Relaxed point defects in Ag2CdZn3Ga2S8 (P1)

Each is one defect in a periodic cell, named by the atoms that it adds and removes. Nearby atoms may have rearranged, and its site needn't be the most stable one. Unless it was free, the lattice is the bulk crystal's, which may come from another functional.

Cd in place of one Ga atom (Ag8Cd5Ga7S32Zn12, charge -1), relaxed in r2SCAN:
64
Lattice="-6.4215 6.6469 7.9221 -6.4219 -6.6708 -7.9201 6.4132 -6.6933 7.9127" pbc="T T T"
S -4.182 -6.952 -3.919
Ag -3.247 -4.581 -3.883
S -7.13 -4.607 -3.812
Zn -6.457 -3.306 -1.99
S -4.182 -3.213 -1.991
Zn -3.281 -7.896 -1.938
S -0.975 -11.007 -0.105
S -0.746 -4.374 -0.093
S -7.355 -4.331 -0.112
S -3.93 -6.848 0.001
Cd -3.239 -4.439 -0.028
Cd -0.02 -10.046 2.021
Zn -3.265 -7.85 1.957
Cd -6.44 -3.317 2.015
Cd 0.016 -3.321 1.999
S -3.958 -3.245 2.049
Zn -9.663 -1.059 1.981
Zn -3.266 -1.078 2.033
S -0.929 -7.685 2.114
S -0.917 -0.962 2.116
S -7.341 -0.942 2.117
S 2.225 -6.88 3.929
S -4.186 -6.963 3.957
Ga -0.067 -6.764 3.998
Ag 3.2 -4.552 3.996
S -4.196 -0.213 4.032
Ga -6.485 -0.093 4.043
Ga -0.05 -0.106 4.025
S -7.124 -4.63 4.094
Ag -3.253 -4.593 4.066
S -0.717 -4.593 4.077
S -7.131 2.081 4.133
Ag -3.223 2.113 4.07
S -0.925 -7.841 5.817
S -7.344 -1.24 5.813
S -0.92 -1.224 5.81
Zn -3.257 -7.793 5.943
Zn 3.133 -7.813 5.904
Zn -6.464 -3.388 5.94
Zn -0.044 -3.382 5.939
Zn -3.265 -1.151 5.961
Zn -6.401 3.315 5.986
S 2.289 -3.407 6.067
S -4.13 -3.326 6.108
S -4.059 3.389 6.088
S -0.974 -4.354 7.815
Ag -6.401 -6.717 7.863
Ag 0.065 -6.698 7.87
S -3.888 -6.615 7.913
S 2.567 -6.65 7.917
Ga -3.246 -4.407 7.902
Ga 3.17 -4.444 7.898
Ag -6.355 -0.11 7.871
Ag 0.012 -0.039 7.871
S -3.834 0.053 7.919
Ga -3.208 2.279 7.895
S -3.909 -3.356 9.8
S 2.498 -3.428 9.817
S -3.857 3.36 9.795
Cd -0.035 -3.383 9.943
Zn -3.251 -1.105 9.896
S -0.923 -1.013 10.045
Ga -0.055 -0.132 11.948
S -0.921 -1.232 13.74

Zn in place of one S atom (Ag8Cd4Ga8S31Zn13, charge +2), relaxed in r2SCAN:
64
Lattice="-6.4215 6.6469 7.9221 -6.4219 -6.6708 -7.9201 6.4132 -6.6933 7.9127" pbc="T T T"
Ag -6.266 -6.453 -7.556
S -4.18 -6.941 -3.961
S -7.122 -4.606 -3.896
Ag -3.274 -4.571 -3.944
Zn -3.249 -7.803 -1.988
Zn -6.523 -3.428 -2.013
S -4.16 -3.356 -1.882
S -0.968 -11 -0.151
S -7.347 -4.409 -0.11
S -1.017 -4.032 -0.149
S -3.872 -6.6 -0.03
Ga -3.294 -4.392 -0.036
Zn -3.223 -7.758 1.928
S -3.933 -3.358 1.872
Cd -0.022 -9.97 1.969
S -0.901 -7.602 2
Cd -6.467 -3.391 2.005
Zn -9.637 -1.108 1.971
Zn -3.256 -1.145 2.049
S -7.309 -1.012 2.042
Cd 0.071 -3.407 2.065
S -0.923 -1.066 2.15
S -4.17 -6.961 3.959
S 2.174 -6.902 3.957
Ga -0.128 -6.762 3.952
Ag -3.278 -4.581 4.028
Ag 3.179 -4.564 4.047
S -4.193 -0.271 3.995
Ga -6.484 -0.164 3.959
Ga -0.047 -0.107 4.035
S -7.152 2.032 4.03
Ag -3.219 2.066 3.971
S -7.138 -4.603 4.135
S -0.752 -4.596 4.104
S -0.911 -7.922 5.766
S -7.317 -1.174 5.822
S -0.903 -1.199 5.841
Zn -3.25 -7.816 5.929
Zn -6.42 -3.319 5.943
Zn -6.18 2.716 5.916
Zn 2.457 -7.794 6.035
Zn -0.047 -3.364 5.952
Zn -3.255 -1.144 5.975
S -4.099 -3.324 6.077
S 2.294 -3.307 6.068
S -4.021 3.316 6.079
Ag 0.108 -6.751 7.767
S -0.946 -4.402 7.806
Ag -6.437 0.232 7.794
S -3.856 -6.644 7.888
Ga -3.219 -4.41 7.872
Ga 3.177 -4.354 7.871
Ag 0.03 -0.117 7.939
S -3.916 0.052 7.926
Ga -3.179 2.224 7.92
S 2.628 -6.616 7.963
S -3.909 -3.36 9.775
S 2.53 -3.327 9.786
S -3.854 3.314 9.794
Cd 0.006 -3.358 9.877
Zn -3.278 -1.122 9.887
S -0.944 -1.022 10.116
Ga -0.013 -0.072 11.935
Zn -0.781 -1.142 14.155

Zn in place of one S atom (Ag8Cd4Ga8S31Zn13, charge +4), loosely relaxed in r2SCAN:
64
Lattice="-6.4215 6.6469 7.9221 -6.4219 -6.6708 -7.9201 6.4132 -6.6933 7.9127" pbc="T T T"
Ag -6.238 -6.442 -7.413
S -4.214 -7.054 -3.918
S -7.097 -4.642 -3.805
Ag -3.532 -4.738 -3.733
Zn -3.255 -7.833 -1.925
Zn -6.541 -3.442 -1.938
S -4.169 -3.323 -1.803
S -0.888 -11.023 -0.163
S -1.042 -4.061 -0.064
S -3.887 -6.602 0.016
S -7.349 -4.425 -0.029
Ga -3.292 -4.389 0.042
Zn -3.098 -7.721 1.907
S -3.958 -3.344 1.929
Cd -0.153 -10.042 2.04
S -0.791 -7.61 2.018
Cd -6.479 -3.229 1.994
Zn -9.664 -1.115 1.978
S -7.348 -0.884 2.04
Cd 0.069 -3.388 2.104
Zn -3.253 -1.135 2.082
S -0.944 -1.077 2.214
Ga -6.178 -6.426 3.659
S -4.073 -6.949 3.942
S 2.219 -6.929 4.023
Ga -0.104 -6.776 4.003
Ga -6.521 -0.183 3.983
S -4.241 -0.235 4.005
S -7.096 2.168 4.048
S -0.701 -4.614 4.148
Ag 3.145 -4.56 4.066
S -7.153 -4.54 4.127
Ag -3.205 -4.529 4.058
Ga -0.085 -0.163 4.089
Ag -3.192 2.049 4.078
S -0.922 -7.939 5.796
S -7.332 -1.16 5.846
S -0.913 -1.245 5.904
Zn -3.246 -1.141 5.931
Zn -3.26 -7.791 6.021
Zn -0.013 -3.39 5.988
Zn -6.365 -3.281 5.984
S -4.062 -3.314 6.116
S 2.323 -3.329 6.11
Zn -6.192 2.752 6.052
S -4.035 3.366 6.092
Zn 2.443 -7.756 6.161
Ag 0.154 -6.762 7.727
S -3.943 0.128 7.832
Ag -6.46 0.268 7.784
S -3.862 -6.609 7.934
Ga -3.162 -4.425 7.875
S -0.904 -4.41 7.859
Ga 3.273 -4.365 7.873
Ag 0.044 -0.079 7.898
Ga -3.183 2.297 7.927
S 2.632 -6.576 8.047
Cd 0.33 -3.42 9.753
S -3.893 -3.298 9.805
S 2.754 -3.318 9.833
Zn -3.55 -0.913 9.781
S -3.854 3.316 9.825
S -1.006 -1.119 10.262
Zn -2.159 -2.826 11.299

Zn in place of one S atom (Ag8Cd4Ga8S31Zn13, charge -2), loosely relaxed in r2SCAN:
64
Lattice="-6.4215 6.6469 7.9221 -6.4219 -6.6708 -7.9201 6.4132 -6.6933 7.9127" pbc="T T T"
S -4.246 -7.004 -3.991
S -7.34 -4.698 -3.724
Ag -3.42 -4.657 -3.687
Zn -3.23 -7.79 -1.981
Zn -6.496 -3.39 -2.011
S -4.155 -3.247 -1.762
Ag -6.312 -6.596 -0.321
S -0.973 -4.35 -0.164
S -7.416 -4.284 -0.1
S -10.328 -0.19 -0.141
S -3.832 -6.6 -0.02
Ga -3.241 -4.39 0
Ag -6.299 -0.171 -0.011
S -0.996 -10.895 0.095
Ag 0.065 -6.714 0.084
S -3.919 -3.346 1.909
Cd -0.015 -3.342 1.924
Zn -9.706 -1.145 1.878
Zn -3.259 -7.866 1.994
Zn -3.261 -1.086 2.005
S -0.928 -7.82 2.127
Cd -6.472 -3.434 2.081
S -7.369 -1.05 2.12
S -0.923 -0.993 2.081
Cd 0.394 -10.183 2.309
Ag -3.424 2.134 3.759
Ga -0.059 -6.806 3.946
S -4.093 -6.927 4.006
S 2.242 -6.804 4.047
S -0.7 -4.619 3.976
S -4.238 -0.295 4.006
Ga -6.534 -0.068 3.994
Ga -0.128 -0.134 4.028
S -7.274 2.099 3.993
Ga -6.364 -6.685 4.078
Ag -3.237 -4.513 4.124
S -7.061 -4.524 4.279
S -0.88 -7.917 5.778
Zn 0.063 -3.45 5.837
S -0.928 -1.314 5.795
S -7.312 -1.15 5.845
Zn -3.225 -8.009 5.883
Zn -6.516 3.288 5.851
Zn 3.156 -7.753 5.951
S 2.382 -3.294 6.049
Zn -3.304 -1.216 6.014
S -4.166 3.216 5.989
S -4.103 -3.376 6.194
Zn -6.421 -3.314 6.157
S -0.793 -4.558 7.592
Ag -6.424 -6.576 7.832
Ga -3.27 2.206 7.838
S 2.609 -6.606 7.945
Ga -3.127 -4.673 8.02
Ga 3.157 -4.336 7.958
S -3.833 0.007 7.98
S 2.162 -3.275 9.702
Cd -0.8 -3.106 9.694
S -3.912 3.27 9.759
Zn -3.581 -3.336 9.876
S -0.681 -0.521 9.972
Zn -2.984 -1.065 10.067
Ag -3.147 2.138 11.916
S -0.904 -1.217 13.7

Zn in place of one S atom (Ag8Cd4Ga8S31Zn13, charge -4), relaxed in r2SCAN:
64
Lattice="-6.4215 6.6469 7.9221 -6.4219 -6.6708 -7.9201 6.4132 -6.6933 7.9127" pbc="T T T"
S -4.26 -6.979 -3.808
S -7.009 -4.561 -3.815
Zn -3.224 -7.836 -1.905
Zn -6.354 -3.367 -1.92
S -4.013 -3.343 -1.878
S -0.887 -11.251 -0.097
S -0.957 -4.337 -0.123
S -3.887 -6.581 -0.009
Ag -6.417 -6.55 0.047
Ga -3.222 -4.375 -0.01
S -7.358 -4.198 0.014
S -3.898 0.014 0.038
Ag -12.369 -0.322 0.292
S -8.211 -0.666 1.569
Cd 0.062 -10.06 1.923
Zn -3.18 -7.741 1.898
S -3.985 -3.381 1.866
Zn -10.53 -1.203 1.886
Cd -0.102 -3.389 2.032
S -0.83 -7.656 2.053
Cd -6.61 -2.714 2.082
Zn -3.346 -1.15 2.124
S -1.053 -1.059 2.282
Ga -6.503 -0.583 3.714
S -4.146 -6.976 3.852
Ag -9.601 2.004 3.866
S 2.338 -6.852 4.038
Ga 0.043 -6.802 3.995
S -4.089 -0.115 4.028
Ag -3.083 2.163 3.965
S -6.969 -4.568 4.067
Ag -3.295 -4.551 4.107
Ga -0.096 -0.103 4.115
S -7.081 1.853 4.063
S -0.701 -4.631 4.156
S -0.785 -7.96 5.7
Zn -6.457 3.188 5.837
Zn -3.304 -7.872 5.899
S -7.354 -1.253 5.928
S -0.87 -1.179 5.937
Zn -3.227 -1.077 5.924
Zn 3.253 -7.838 5.987
Zn -6.451 -3.383 6.018
Zn 0.056 -3.341 5.98
S -4.127 3.198 6.008
S 2.391 -3.362 6.1
S -4.12 -3.18 6.085
Zn -3.457 -6.724 7.848
Ag -0.045 -6.625 7.795
Ag -6.268 -0.012 7.815
Ga 3.254 -4.492 7.904
Ga -3.272 -4.439 7.907
S -0.859 -4.166 7.851
S -3.768 0.08 7.938
Ga -3.226 2.323 7.89
S 2.606 -3.326 9.754
S -3.867 -3.168 9.842
Zn -3.17 -1.008 9.948
S -4.004 3.08 9.887
Cd 0.035 -3.444 10.034
S -0.845 -1.029 10.082
Ga -0.005 -0.094 11.966
Ag -3.022 2.115 12.014
S -0.808 -1.247 13.784

Zn in place of one S atom (Ag8Cd4Ga8S31Zn13, charge +1, atomic moments summing to 0.6 μB), relaxed in r2SCAN:
64
Lattice="-6.4215 6.6469 7.9221 -6.4219 -6.6708 -7.9201 6.4132 -6.6933 7.9127" pbc="T T T"
Ag -6.287 -6.507 -7.668
S -4.2 -6.938 -3.962
S -7.141 -4.603 -3.888
Ag -3.282 -4.562 -3.917
Zn -3.255 -7.81 -1.991
Zn -6.513 -3.41 -2.008
S -4.179 -3.362 -1.862
S -1 -11.032 -0.17
S -7.362 -4.393 -0.116
S -1.004 -4.189 -0.12
S -3.867 -6.615 -0.032
Ga -3.296 -4.4 -0.046
Cd -0.021 -10.019 1.95
Zn -3.18 -7.754 1.92
S -3.914 -3.33 1.859
S -0.857 -7.641 2.034
Cd -6.445 -3.387 1.995
Cd 0.035 -3.393 2.047
Zn -9.666 -1.114 1.971
Zn -3.28 -1.087 2.008
S -7.342 -1.021 2.094
S -0.939 -1.047 2.121
S -4.065 -6.901 3.908
S 2.228 -6.954 4.02
Ga -0.061 -6.791 3.985
Ag 3.212 -4.599 4.043
Ag -3.232 -4.505 4.028
S -4.209 -0.27 4.002
Ga -6.499 -0.135 3.988
Ga -0.067 -0.104 4.016
S -7.154 2.067 4.041
Ag -3.247 2.078 3.982
S -7.101 -4.621 4.091
S -0.706 -4.616 4.103
S -0.906 -7.923 5.78
S -7.325 -1.188 5.827
S -0.91 -1.205 5.821
Zn -3.237 -7.805 5.877
Zn -6.461 -3.351 5.904
Zn -0.04 -3.367 5.944
Zn -6.239 2.835 5.939
Zn -3.263 -1.147 5.977
Zn 2.878 -7.839 6.105
S -4.127 -3.319 6.082
S 2.298 -3.316 6.059
S -4.045 3.336 6.083
Ag -0.064 -6.718 7.834
S -0.97 -4.349 7.81
Ag -6.387 0.113 7.819
S -3.854 -6.647 7.873
Ga -3.237 -4.403 7.874
Ga 3.139 -4.384 7.883
Ag 0.035 -0.094 7.906
S -3.876 0.038 7.943
Ga -3.193 2.229 7.918
S 2.439 -6.572 8.013
S -3.907 -3.356 9.781
S 2.532 -3.312 9.789
S -3.876 3.307 9.801
Cd 0.004 -3.316 9.881
Zn -3.224 -1.112 9.936
S -0.897 -0.983 10.104
Ga 0.08 -0.126 12.006
Zn -1.059 -1.087 13.984

Zn in place of one S atom (Ag8Cd4Ga8S31Zn13, charge +3, atomic moments summing to 0.6 μB), loosely relaxed in r2SCAN:
64
Lattice="-6.4215 6.6469 7.9221 -6.4219 -6.6708 -7.9201 6.4132 -6.6933 7.9127" pbc="T T T"
Ag -6.298 -6.492 -7.525
S -4.175 -6.891 -3.931
S -7.127 -4.626 -3.859
Ag -3.301 -4.521 -3.856
Zn -3.264 -7.816 -1.979
Zn -6.585 -3.436 -1.979
S -4.223 -3.368 -1.798
S -0.922 -11.041 -0.188
S -7.368 -4.433 -0.056
S -1.051 -4.119 -0.079
S -3.889 -6.633 0.012
Ga -3.313 -4.415 0.02
Zn -3.136 -7.789 1.909
S -3.946 -3.348 1.913
Cd -0.035 -10.055 1.975
S -0.837 -7.653 2.042
Cd -6.468 -3.225 1.954
Zn -9.684 -1.091 1.99
Zn -3.239 -1.127 2.04
Cd 0.045 -3.395 2.078
S -7.357 -0.897 2.057
S -0.933 -1.071 2.207
Ga -6.192 -6.442 3.63
S -4.092 -6.969 3.947
S 2.213 -6.949 3.991
Ga -0.116 -6.813 4.013
S -4.222 -0.257 3.986
Ga -6.507 -0.16 3.997
Ag -3.219 2.052 4.047
S -0.703 -4.641 4.121
Ag 3.134 -4.588 4.053
S -7.156 -4.548 4.091
Ag -3.206 -4.542 4.051
Ga -0.059 -0.127 4.078
S -7.125 2.118 4.067
S -0.942 -7.935 5.818
S -7.333 -1.178 5.84
S -0.915 -1.223 5.88
Zn -3.259 -1.141 5.938
Zn -3.265 -7.8 6.034
Zn -0.033 -3.379 5.952
Zn -6.383 -3.303 5.964
Zn -6.225 2.795 6.039
Zn 2.811 -7.838 6.083
S -4.08 -3.323 6.104
S 2.306 -3.321 6.078
S -4.053 3.357 6.093
Ag 0.13 -6.741 7.771
S -0.934 -4.407 7.806
Ga 3.235 -4.391 7.845
Ag -6.466 0.194 7.829
S -3.889 -6.607 7.927
Ga -3.199 -4.404 7.904
Ag 0.03 -0.103 7.931
S -3.939 0.104 7.866
Ga -3.203 2.283 7.936
S 2.629 -6.622 7.966
Cd 0.186 -3.486 9.805
S 2.647 -3.362 9.793
S -3.877 -3.32 9.819
Zn -3.458 -1.021 9.779
S -3.871 3.329 9.825
S -0.99 -1.154 10.26
Zn -1.976 -2.239 12.213

Zn in place of one S atom (Ag8Cd4Ga8S31Zn13, charge -1, atomic moments summing to 0.5 μB), loosely relaxed in r2SCAN:
64
Lattice="-6.4215 6.6469 7.9221 -6.4219 -6.6708 -7.9201 6.4132 -6.6933 7.9127" pbc="T T T"
S -4.205 -6.946 -4.006
S -7.225 -4.625 -3.804
Ag -3.191 -4.694 -3.625
Zn -3.238 -7.786 -1.994
Zn -6.494 -3.391 -2.008
S -4.149 -3.264 -1.82
S -0.992 -4.34 -0.164
Ag -6.407 -6.681 -0.054
S -7.413 -4.325 -0.108
S -10.296 -0.171 -0.139
Ag -6.321 -0.146 -0.062
S -0.96 -10.93 -0.006
S -3.894 -6.588 -0.047
Ga -3.259 -4.381 -0.018
Zn -3.279 -7.753 1.948
Cd -0.038 -3.356 1.947
S -3.914 -3.34 1.892
Zn -9.692 -1.146 1.88
Cd -6.458 -3.381 2.02
Zn -3.235 -1.088 2.001
Cd 0.155 -9.911 2.149
S -0.971 -7.598 2.105
S -7.356 -1.015 2.1
S -0.906 -0.985 2.088
Ag -3.313 2.047 3.892
S -4.185 -6.952 3.96
Ga -0.111 -6.726 4.012
S -0.759 -4.552 4.04
S -4.205 -0.334 4.014
Ga -6.491 -0.115 3.996
Ga -0.091 -0.091 4.01
S -7.142 2.088 4.003
S 2.182 -6.732 4.115
Ag -3.311 -4.546 4.112
S -7.072 -4.587 4.155
S -0.923 -7.922 5.776
S -7.316 -1.205 5.815
S -0.897 -1.222 5.814
Zn -3.267 -7.989 5.857
Zn 0.025 -3.366 5.866
Zn -6.49 3.313 5.894
Zn 3.14 -7.765 5.97
Zn -6.39 -3.376 6.042
Zn -3.264 -1.236 6.022
S -4.154 3.228 6.005
S 2.352 -3.277 6.064
S -4.077 -3.394 6.22
S -0.806 -4.496 7.646
Ag -6.386 -6.619 7.852
Ga 3.204 -4.367 7.895
Ag -6.358 -0.041 7.885
Ga -3.27 2.212 7.856
S 2.589 -6.605 7.951
S -3.859 0.01 7.972
Ga -3.108 -4.675 8.06
Cd -0.158 -3.314 9.745
S 2.422 -3.305 9.759
S -3.929 3.283 9.762
Zn -3.769 -3.412 9.894
S -0.937 -0.917 10.044
Zn -3.346 -1.079 10.108
Ga -0.043 -0.109 11.945
Ag -3.154 2.196 11.925
S -0.927 -1.218 13.739

Zn in place of one S atom (Ag8Cd4Ga8S31Zn13, charge -3, atomic moments summing to 0.6 μB), loosely relaxed in r2SCAN:
64
Lattice="-6.4215 6.6469 7.9221 -6.4219 -6.6708 -7.9201 6.4132 -6.6933 7.9127" pbc="T T T"
S -4.224 -6.973 -3.874
S -6.985 -4.518 -3.809
Zn -3.213 -7.803 -1.92
Zn -6.427 -3.303 -1.888
S -4.069 -3.329 -1.864
S -0.877 -11.25 -0.084
S -0.983 -4.337 -0.124
Ag -6.432 -6.563 0.022
S -3.9 -6.579 0.007
Ga -3.253 -4.369 -0.008
S -7.353 -4.197 0.052
S -8.151 -0.669 1.557
Cd 0.03 -10.018 1.914
Zn -3.211 -7.727 1.945
S -3.944 -3.323 1.871
Zn -10.363 -1.368 1.918
Cd -0.142 -3.386 2.041
S -0.87 -7.63 2.088
Cd -6.56 -2.736 2.138
Zn -3.225 -1.101 2.071
S -0.906 -0.96 2.13
Ga -6.411 -0.607 3.754
S -4.177 -6.956 3.932
Ag -9.597 2.041 3.904
Ag -3.052 2.186 3.94
Ga -0.049 -6.784 4.046
S -4.009 -0.111 3.992
S -7.073 1.8 4.041
S 2.254 -6.907 4.056
S -7.009 -4.557 4.09
Ag -3.318 -4.528 4.087
Ga -0.057 -0.059 4.056
S -0.731 -4.595 4.173
Ag 3.361 -4.616 4.153
S -0.953 -7.904 5.768
Zn -6.484 3.124 5.819
S -7.335 -1.225 5.937
Zn -3.203 -1.082 5.902
S -0.853 -1.147 5.866
Zn -3.529 -7.952 5.983
Zn 3.212 -7.836 6.009
Zn -6.482 -3.371 6.047
Zn 0.072 -3.297 5.96
S -4.132 3.145 6.025
S 2.399 -3.33 6.107
S -4.135 -3.168 6.072
Ag 0.003 -6.553 7.78
S -0.862 -4.108 7.836
S 2.518 -6.639 7.947
Ga 3.278 -4.448 7.913
Ga -3.235 -4.346 7.865
Ag -6.281 -0.003 7.859
S -3.775 0.047 7.921
Ga -3.206 2.266 7.917
Ag -5.718 5.872 7.906
Zn -3.369 -6.634 7.956
S 2.576 -3.304 9.766
S -3.88 -3.198 9.822
S -4.031 2.988 9.912
Zn -3.208 -1.023 9.954
Cd 0.013 -3.426 10.051
S -0.876 -1.012 10.078
Ga -0.04 -0.072 11.956
S -0.844 -1.298 13.739

Zn in place of one Ag atom (Ag7Cd4Ga8S32Zn13, charge +1), relaxed in r2SCAN:
64
Lattice="-6.4215 6.6469 7.9221 -6.4219 -6.6708 -7.9201 6.4132 -6.6933 7.9127" pbc="T T T"
S -4.2 -6.926 -3.932
Ag -3.255 -4.558 -3.874
S -7.157 -4.583 -3.821
Zn -6.477 -3.354 -1.954
Zn -3.281 -7.816 -1.943
S -4.129 -3.301 -1.834
S -0.934 -11.141 -0.1
S -7.394 -4.369 -0.096
S -0.997 -4.349 -0.097
S -3.913 -6.61 -0.002
Ga -3.272 -4.397 -0.021
S -3.915 -3.323 1.887
Cd -0.041 -10.016 2.023
Zn -3.265 -7.761 1.96
Cd -0.03 -3.382 2.001
Cd -6.461 -3.337 2.001
Zn -9.714 -1.108 1.993
Zn -3.265 -1.08 1.955
S -0.871 -0.935 1.982
S -0.931 -7.666 2.099
S -7.385 -0.974 2.114
S 2.212 -6.953 3.994
S -4.205 -6.95 3.974
Ga -0.088 -6.785 4.02
Ag -3.26 -4.583 4.028
Ag 3.144 -4.581 4.036
S -4.211 -0.278 3.964
Ga -6.512 -0.103 4.033
Ga -0.053 -0.065 3.988
Ag -3.277 2.093 4.041
S -7.156 -4.601 4.098
S -0.722 -4.601 4.095
S -7.139 2.088 4.122
S -0.959 -7.889 5.825
S -7.349 -1.236 5.838
S -0.921 -1.22 5.751
Zn -3.308 -7.849 5.941
Zn -6.464 -3.384 5.944
Zn -3.272 -1.138 5.946
Zn 3.14 -7.822 5.972
Zn -0.056 -3.384 5.959
Zn -6.46 3.293 5.99
S -4.138 -3.325 6.074
S 2.296 -3.336 6.099
S -4.13 3.341 6.099
S -1.038 -4.378 7.81
Ag -0.004 -6.714 7.868
S -4.094 -6.626 7.915
S 2.51 -6.626 7.911
Zn 6.362 -6.648 7.888
Ga -3.312 -4.396 7.899
Ga 3.158 -4.431 7.9
Ag -0.014 -0.076 7.87
Ag -6.379 -0.037 7.87
S -3.873 0.037 7.92
Ga -3.243 2.252 7.904
S -3.937 -3.354 9.812
S 2.514 -3.351 9.792
S -3.922 3.319 9.803
Cd -0.035 -3.403 9.915
Zn -3.258 -1.104 9.907
S -0.925 -1.033 10.089
Ga -0.06 -0.091 11.959
S -0.863 -1.156 13.879

Zn in place of one Ga atom (Ag8Cd4Ga7S32Zn13, charge -1), relaxed in r2SCAN:
64
Lattice="-6.4215 6.6469 7.9221 -6.4219 -6.6708 -7.9201 6.4132 -6.6933 7.9127" pbc="T T T"
S -4.185 -6.941 -3.925
Ag -3.259 -4.552 -3.851
S -7.13 -4.597 -3.811
Zn -6.422 -3.346 -1.967
Zn -3.267 -7.819 -1.916
S -4.134 -3.287 -1.855
S -0.973 -11.019 -0.103
S -7.381 -4.344 -0.103
S -0.929 -4.348 -0.106
Ag -6.363 -6.702 -0.044
S -3.876 -6.659 -0.005
Zn -3.242 -4.401 -0.024
Zn -3.269 -7.769 1.93
S -3.907 -3.31 1.914
Cd -0.024 -10.04 2.015
Cd -6.394 -3.353 2.001
Cd -0.028 -3.361 1.971
Zn -9.666 -1.093 1.991
Zn -3.248 -1.116 1.994
S -0.919 -7.68 2.11
S -7.335 -0.99 2.119
S -0.904 -0.979 2.12
S -4.192 -6.954 3.967
S 2.225 -6.922 3.966
Ga -0.068 -6.776 4.01
Ag -3.255 -4.563 4.016
Ag 3.178 -4.563 4.02
S -4.191 -0.254 3.995
Ga -6.483 -0.104 4.031
Ga -0.053 -0.101 4.026
Ag -3.242 2.103 4.045
S -7.129 -4.613 4.094
S -0.705 -4.597 4.094
S -7.126 2.073 4.113
S -0.91 -7.88 5.818
S -7.324 -1.23 5.823
S -0.91 -1.214 5.824
Zn 3.142 -7.857 5.941
Zn -3.254 -7.82 5.938
Zn -6.462 -3.385 5.95
Zn -0.038 -3.373 5.949
Zn -3.262 -1.15 5.957
Zn -6.437 3.286 5.995
S -4.12 -3.334 6.094
S 2.301 -3.344 6.08
S -4.091 3.364 6.089
S -0.973 -4.36 7.819
Ag -6.392 -6.73 7.866
Ag 0.051 -6.709 7.874
S -3.875 -6.634 7.914
S 2.559 -6.631 7.916
Ga -3.246 -4.419 7.899
Ga 3.171 -4.422 7.895
Ag -6.377 -0.024 7.875
S -3.857 0.048 7.92
Ga -3.225 2.27 7.898
S -3.906 -3.36 9.802
S 2.512 -3.366 9.803
S -3.899 3.333 9.8
Cd -0.022 -3.379 9.937
Zn -3.249 -1.105 9.902
S -0.915 -1.012 10.034
Ga -0.061 -0.122 11.946
S -0.91 -1.239 13.734

Ga in place of one S atom (Ag8Cd4Ga9S31Zn12, charge +1), relaxed in r2SCAN:
64
Lattice="-6.4215 6.6469 7.9221 -6.4219 -6.6708 -7.9201 6.4132 -6.6933 7.9127" pbc="T T T"
Ag -6.289 -6.514 -7.64
S -4.204 -6.937 -3.97
S -7.141 -4.601 -3.903
Ag -3.295 -4.553 -3.904
Zn -3.261 -7.815 -1.997
Zn -6.524 -3.413 -2.011
S -4.203 -3.343 -1.861
S -1.021 -11.064 -0.178
S -1.01 -4.078 -0.181
S -7.357 -4.409 -0.12
Ga -3.301 -4.389 -0.069
S -3.855 -6.605 -0.042
S -3.907 -3.332 1.848
Cd -0.024 -10.013 1.931
Zn -3.136 -7.733 1.9
S -0.814 -7.62 2.009
Cd -6.436 -3.442 2.009
Cd 0.033 -3.408 2.032
Zn -9.674 -1.126 1.97
Zn -3.305 -1.076 2
S -7.354 -1.079 2.114
S -0.957 -1.059 2.131
S -3.988 -6.877 3.885
Ag -3.247 2.057 3.95
S 2.243 -6.969 4.047
Ga -0.035 -6.792 3.983
Ag 3.232 -4.611 4.033
Ag -3.222 -4.464 4.035
S -4.214 -0.282 4.014
Ga -6.504 -0.163 3.984
Ga -0.073 -0.102 4.017
S -7.16 2.04 4.007
Ga -6.241 -6.845 4.129
S -7.077 -4.661 4.109
S -0.695 -4.619 4.095
S -0.902 -7.926 5.768
S -7.33 -1.179 5.847
S -0.911 -1.203 5.824
Zn -3.228 -7.807 5.86
Zn -6.48 -3.351 5.904
Zn -0.03 -3.365 5.931
Zn -6.165 2.713 5.892
Zn -3.265 -1.152 5.99
S -4.142 -3.318 6.089
S 2.307 -3.325 6.056
S -4.014 3.321 6.072
Zn 2.891 -7.82 6.2
S -0.984 -4.335 7.795
Ag -6.394 0.223 7.801
Ag -0.174 -6.727 7.864
S -3.858 -6.649 7.865
Ga -3.247 -4.395 7.878
Ga 3.109 -4.394 7.9
Ag 0.038 -0.115 7.928
Ga -3.184 2.223 7.921
S -3.881 0.039 7.952
S 2.326 -6.537 8.077
S -3.911 -3.353 9.786
S 2.541 -3.28 9.792
S -3.881 3.297 9.801
Cd 0.01 -3.313 9.861
Zn -3.211 -1.106 9.952
S -0.88 -0.988 10.137
Ga -1.14 -0.979 13.957
